Relaxed structures from a DFT study of an ordered monolayer of the silanetriol C10H7F17O3Si (O-H* + R-Si(OH)3 → O-Si(OH)2R* + H2O, R = 1H,1H,2H,2H-perfluorodecyl) on β-Si3N4(0001) with 6.0 OH and 6.0 NH per nm²; 2 molecules per nm², 1 per cell

They can include metastable forms, forms that only their symmetry keeps from distorting, and reference structures, such as a clean host or a free molecule. Many lattices were held, and may come from another functional. Learned potentials proposed many of the starting structures, and made any amorphous part.

A slab (10 C, 17 F, 17 H, 20 N, 5 O and 16 Si atoms), relaxed in rev-vdW-DF2 with the first 20 atoms held:
85
Lattice="6.5791 3.7984 0 -6.5791 3.7984 0 0 0 42" pbc="T T F"
H 1.971 1.461 1
H 4.328 4.775 1
H 0.28 5.159 1
H -0.657 2.727 1.36
H -3.89 3.005 1.359
H -2.033 5.664 1.36
Si 1.52 2.207 2.197
N -0.203 2.392 2.197
N -4.406 2.779 2.197
N 2.193 3.798 2.197
Si 3.908 4.011 2.197
Si 1.152 5.177 2.197
N -1.97 6.225 2.197
N 1.97 1.372 3.649
Si -1.152 2.42 3.649
Si -3.908 3.586 3.649
N -2.193 3.798 3.649
N 4.406 4.818 3.649
N 0.203 5.205 3.649
Si -1.52 5.389 3.649
Si 1.513 2.204 5.113
N -0.217 2.389 5.11
N -4.402 2.793 5.115
N 2.192 3.797 5.123
Si 3.909 4.008 5.105
Si 1.152 5.183 5.114
N -1.964 6.214 5.111
N 1.971 1.383 6.578
Si -1.153 2.415 6.584
Si -3.92 3.59 6.595
N 4.382 4.831 6.558
N 0.212 5.187 6.57
Si -1.507 5.395 6.586
N -2.195 3.801 6.697
Si 1.55 2.22 8.035
N -0.147 2.382 7.982
N -4.468 2.75 7.995
Si 3.882 4.048 8.013
N -1.988 6.295 7.97
N 2.19 3.805 8.144
Si 1.117 5.154 8.059
H -0.571 2.889 8.764
H -3.898 2.952 8.819
H -1.942 5.735 8.823
O 4.336 4.888 9.374
O 0.167 5.074 9.409
O 1.993 1.426 9.463
H 0.061 5.948 9.872
H 2.519 2.008 10.058
H 0.702 0.524 10.161
O -0.027 7.555 10.548
Si 5.028 4.347 10.748
O 4.108 3.026 11.193
H -3.198 3.232 11.414
H -0.767 2.695 11.521
F 2.007 5.026 11.92
C -1.481 1.972 11.965
H 4.318 2.603 12.043
C -2.765 2.748 12.305
H -1 1.618 12.892
C 2.726 5.67 12.905
H -2.536 3.549 13.028
F -5.213 3.812 13.148
F -0.369 5.569 13.082
F 3.275 4.686 13.713
C 1.724 6.462 13.8
C 0.419 5.69 14.2
F -2.581 5.897 14.425
F 0.753 4.438 14.626
F -4.192 3.016 14.949
F 5.98 3.904 14.986
C -0.425 6.391 15.331
C -1.842 5.75 15.57
F 1.797 1.948 15.824
F -1.678 4.417 15.816
F 3.765 3.917 16.521
F 0.278 6.33 16.496
C 3.923 2.582 16.76
C 2.507 1.945 16.989
F -3.906 4.457 17.411
F 1.29 3.916 17.645
F -1.943 6.219 17.912
C 1.621 2.673 18.054
F 0.484 1.956 18.213
F 2.254 2.754 19.244

A slab (10 C, 17 F, 17 H, 20 N, 5 O and 16 Si atoms), relaxed in rev-vdW-DF2 with the first 20 atoms held:
85
Lattice="6.5791 3.7984 0 -6.5791 3.7984 0 0 0 42" pbc="T T F"
H 1.971 1.461 1
H 4.328 4.775 1
H 0.28 5.159 1
H -0.657 2.727 1.36
H -3.89 3.005 1.359
H -2.033 5.664 1.36
Si 1.52 2.207 2.197
N -0.203 2.392 2.197
N -4.406 2.779 2.197
N 2.193 3.798 2.197
Si 3.908 4.011 2.197
Si 1.152 5.177 2.197
N -1.97 6.225 2.197
N 1.97 1.372 3.649
Si -1.152 2.42 3.649
Si -3.908 3.586 3.649
N -2.193 3.798 3.649
N 4.406 4.818 3.649
N 0.203 5.205 3.649
Si -1.52 5.389 3.649
Si 1.512 2.204 5.115
N -0.22 2.391 5.113
N -4.401 2.793 5.113
N 2.191 3.797 5.121
Si 3.909 4.005 5.106
Si 1.153 5.184 5.113
N -1.962 6.213 5.109
N 1.963 1.386 6.585
Si -1.162 2.412 6.585
Si -3.923 3.596 6.591
N 4.385 4.818 6.567
N 0.216 5.194 6.573
Si -1.504 5.389 6.579
N -2.2 3.8 6.684
N -0.174 2.378 7.987
N -4.447 2.74 7.988
Si 3.882 4.03 8.019
N -1.983 6.273 7.973
Si 1.516 2.208 8.052
N 2.186 3.787 8.145
Si 1.135 5.15 8.055
H -0.628 2.779 8.811
H -3.868 2.931 8.81
H -2.153 5.666 8.779
O 4.326 4.837 9.407
O 1.966 1.454 9.482
O 0.253 5.082 9.456
H -0.234 5.892 9.708
H 1.242 0.927 9.897
H 3.207 2.257 10.523
O 4.068 2.571 10.906
Si 4.608 4.123 10.858
O -0.306 0.248 10.968
H 1.765 4.756 11.431
H 0.087 7.462 11.777
H -2.729 2.397 11.973
C 3.797 5.12 12.217
C 2.338 4.651 12.372
H 2.314 3.585 12.644
F -0.614 5.098 12.6
F 1.424 6.75 13.046
H 4.34 4.98 13.169
C 1.583 5.41 13.435
C 0.155 4.841 13.708
F 0.251 3.482 13.859
F 3.856 2.326 14.195
F -2.387 3.935 14.391
F 2.259 5.437 14.634
C -2.133 5.15 14.956
C -0.584 5.41 14.965
F -0.392 6.763 15.024
F 1.723 1.015 15.252
F -0.047 4.841 16.081
F 2.034 2.962 16.273
C 2.25 1.617 16.359
C -2.778 5.169 16.387
F -0.62 1.635 16.637
F -2.525 3.968 16.984
F -2.2 6.162 17.125
F -5.184 3.511 17.506
C 1.501 1.066 17.617
C 0.06 1.65 17.808
F 0.115 2.916 18.27
F -0.608 0.893 18.706
F 2.221 1.368 18.738

A slab (10 C, 17 F, 17 H, 20 N, 5 O and 16 Si atoms), relaxed in rev-vdW-DF2 with the first 20 atoms held:
85
Lattice="6.5791 3.7984 0 -6.5791 3.7984 0 0 0 42" pbc="T T F"
H 1.971 1.461 1
H 4.328 4.775 1
H 0.28 5.159 1
H -0.657 2.727 1.36
H -3.89 3.005 1.359
H -2.033 5.664 1.36
Si 1.52 2.207 2.197
N -0.203 2.392 2.197
N -4.406 2.779 2.197
N 2.193 3.798 2.197
Si 3.908 4.011 2.197
Si 1.152 5.177 2.197
N -1.97 6.225 2.197
N 1.97 1.372 3.649
Si -1.152 2.42 3.649
Si -3.908 3.586 3.649
N -2.193 3.798 3.649
N 4.406 4.818 3.649
N 0.203 5.205 3.649
Si -1.52 5.389 3.649
Si 1.518 2.209 5.109
N -0.214 2.39 5.103
N -4.399 2.789 5.115
N 2.195 3.802 5.127
Si 3.915 4.009 5.113
Si 1.148 5.183 5.115
N -1.959 6.216 5.113
N 1.993 1.395 6.568
Si -1.149 2.421 6.575
Si -3.921 3.591 6.59
N 4.402 4.822 6.573
N 0.207 5.184 6.574
Si -1.51 5.399 6.594
N -2.196 3.805 6.694
Si 1.564 2.219 8.026
N -0.13 2.413 7.953
N -4.481 2.757 7.982
Si 3.898 4.059 8.043
N -1.985 6.286 8.005
Si 1.13 5.158 8.054
N 2.201 3.815 8.159
H -0.548 2.963 8.704
H -2.312 5.663 8.752
H -4.202 3.22 8.85
O 2.085 1.376 9.374
O 4.361 4.913 9.387
O 0.232 5.054 9.458
H -0.288 5.852 9.714
H 1.458 1.528 10.12
Si -1.471 1.101 10.82
H -0.254 3.091 10.833
O -0.16 2.122 10.941
O 5.747 3.386 11.018
H 2.019 4.691 11.312
H -0.177 7.047 11.727
H -2.852 2.688 12.002
C -2.66 1.61 12.162
C 2.58 4.663 12.264
H 2.725 3.606 12.537
F -0.462 4.792 12.555
F 1.421 6.631 12.927
H -2.117 1.54 13.121
C 1.723 5.32 13.327
C 0.362 4.637 13.649
F 0.569 3.301 13.838
F -2.511 5.894 14.135
F -2.163 3.712 14.393
F 2.396 5.419 14.528
C -1.917 4.944 14.924
C -0.374 5.206 14.919
F -0.19 6.557 14.994
F -4.636 4.637 15.21
F 0.174 4.627 16.025
F 2.257 2.784 16.236
C 2.467 1.438 16.319
C -2.561 4.988 16.355
F -0.406 1.45 16.579
F -2.312 3.793 16.966
F -1.981 5.987 17.08
F -4.975 3.33 17.454
C -4.869 4.683 17.571
C 0.269 1.468 17.754
F 0.322 2.735 18.213
F -0.402 0.713 18.65
F -4.155 4.981 18.698
